Relaxed structures: SrZr0.5Sn0.5O3/LaAl0.5Sc0.5O3 on BaTiO3(001)

Each layer is strained to the substrate's lattice, and an alloy is one ordered cell. In a superlattice, the layers' middles were held while the interfaces relaxed.

Bulk SrZr0.5Sn0.5O3, strained in its (001) plane, started from a⁻a⁻c⁺ tilts (SrZr0.5Sn0.5O3), relaxed in r2SCAN:
{"group": "P2_1/c", "cell": {"a": 5.649, "b": 5.649, "c": 10.031, "beta": 124.26}, "sites": [["O", "4e", 0.1735, 0.7077, 0.97], ["O", "4e", 0.2612, 0.2041, 0.9692], ["O", "4e", 0.3065, 0.5117, 0.7489], ["Sn", "2a", 0, 0, 0], ["Sr", "4e", 0.2457, 0.5258, 0.2496], ["Zr", "2d", 0.5, 0, 0.5]]}

Bulk SrZr0.5Sn0.5O3, strained in its (001) plane, started from a⁻a⁻c⁻ tilts (SrZr0.5Sn0.5O3), relaxed in r2SCAN:
{"group": "P-1", "cell": {"a": 5.649, "b": 5.649, "c": 5.763, "alpha": 119.2, "beta": 119.27, "gamma": 90.0}, "sites": [["O", "2i", 0.1975, 0.308, 0.0015], ["O", "2i", 0.2332, 0.2685, 0.5025], ["O", "2i", 0.3217, 0.8177, 0.0303], ["Sn", "1e", 0.5, 0.5, 0], ["Sr", "2i", 0.2462, 0.7456, 0.4983], ["Zr", "1a", 0, 0, 0]]}

A superlattice of the two layers (6 Al, 11 La, 72 O, 5 Sc, 7 Sn, 13 Sr and 6 Zr atoms), relaxed in r2SCAN:
120
Lattice="5.649 0 0 0 5.649 0 -0.0104 -0.0842 48.3839" pbc="T T T"
O 4.191 4.346 0.222
O 4.376 1.447 0.261
O 0.356 5.599 1.806
La 5.646 2.831 1.873
La 2.809 5.6 1.875
O 2.454 2.898 1.967
O 3.99 1.288 3.541
O 4.361 4.005 3.565
Sc 5.636 0.032 3.829
Al 2.852 2.843 3.854
O 1.299 1.664 4.099
O 1.664 4.376 4.124
O 3.252 2.739 5.705
La 2.801 0.154 5.783
La 0.043 2.992 5.793
O 5.232 5.566 5.877
O 1.212 1.52 7.426
O 1.512 4.443 7.434
Al 0.012 0 7.744
Sc 2.836 2.824 7.744
O 4.16 1.206 8.054
O 4.46 4.129 8.062
O 0.449 0.085 9.591
La 5.632 2.674 9.675
La 2.87 5.499 9.685
O 2.405 2.909 9.769
O 4.042 1.305 11.298
O 4.343 4.03 11.306
Sc 0.017 0 11.616
Al 2.842 2.825 11.616
O 1.341 1.619 11.926
O 1.641 4.344 11.934
La 2.814 0.15 13.547
O 3.279 2.74 13.462
La 0.051 2.975 13.557
O 5.235 5.564 13.641
O 1.212 1.531 15.164
O 1.527 4.454 15.182
Al 0.019 0.007 15.485
Sc 2.847 2.829 15.49
O 4.16 1.201 15.798
O 4.472 4.132 15.81
O 0.451 0.093 17.326
La -0.003 2.696 17.427
La 2.881 5.519 17.448
O 2.426 2.885 17.501
O 4.088 1.369 19.085
O 4.299 4.062 19.08
Sc 0.039 0.004 19.34
Al 2.816 2.825 19.364
O 1.344 1.611 19.644
O 1.565 4.267 19.619
Sr 2.837 0.119 21.239
La 0.027 2.962 21.203
O 3.244 2.785 21.296
O 5.347 5.519 21.377
O 1.145 1.735 23.107
O 1.73 4.502 23.18
Zr 0.005 0.002 23.398
Sn 2.867 2.828 23.352
O 3.951 1.127 23.593
O 4.572 3.903 23.574
O 2.621 2.843 25.438
O 0.246 -0.019 25.486
Sr 0.055 2.802 25.482
Sr 2.833 5.596 25.485
O 4.57 1.67 27.415
Zr 2.841 2.787 27.542
O 3.988 4.507 27.459
Sn 0.036 -0.025 27.551
O 1.748 1.055 27.632
O 1.123 3.914 27.687
Sr 2.882 -0.031 29.63
O 5.531 0.05 29.619
O 2.97 2.731 29.638
Sr 0.002 2.772 29.643
O 1.748 4.502 31.588
Zr 0.016 -0.032 31.714
O 1.127 1.703 31.708
Sn 2.84 2.792 31.714
O 4.553 3.881 31.72
O 3.933 1.083 31.84
Sr 2.82 -0.059 33.805
Sr 0.029 2.806 33.791
O 2.735 2.883 33.787
O 0.114 5.513 33.808
O 4.566 1.664 35.755
Sn 0.009 -0.045 35.882
O 1.722 1.043 35.888
Zr 2.834 2.779 35.882
O 3.945 4.515 35.875
O 1.102 3.894 36.008
Sr 2.847 -0.032 37.958
O 5.553 0.046 37.955
O 2.932 2.675 37.976
Sr 5.638 2.753 37.973
O 1.735 4.47 39.927
O 1.106 1.677 40.027
Zr 0.009 -0.061 40.08
Sn 2.821 2.758 40.061
O 4.529 3.856 40.105
O 3.922 1.053 40.201
O 2.658 2.794 42.147
Sr 0.016 2.776 42.157
O 0.177 5.494 42.185
Sr 2.798 5.569 42.171
O 4.543 1.593 44.076
O 3.941 4.455 44.134
Zr 2.837 2.724 44.231
Sn 5.635 5.543 44.309
O 1.683 1.016 44.399
O 1.111 3.857 44.443
O 3.104 2.73 46.319
O 5.383 -0.028 46.407
Sr 0.014 2.606 46.362
Sr 2.81 5.46 46.359
O 1.25 4.041 48.138
O 1.496 1.143 48.191
Sn 2.811 2.706 48.316
Al 0.032 5.526 48.289
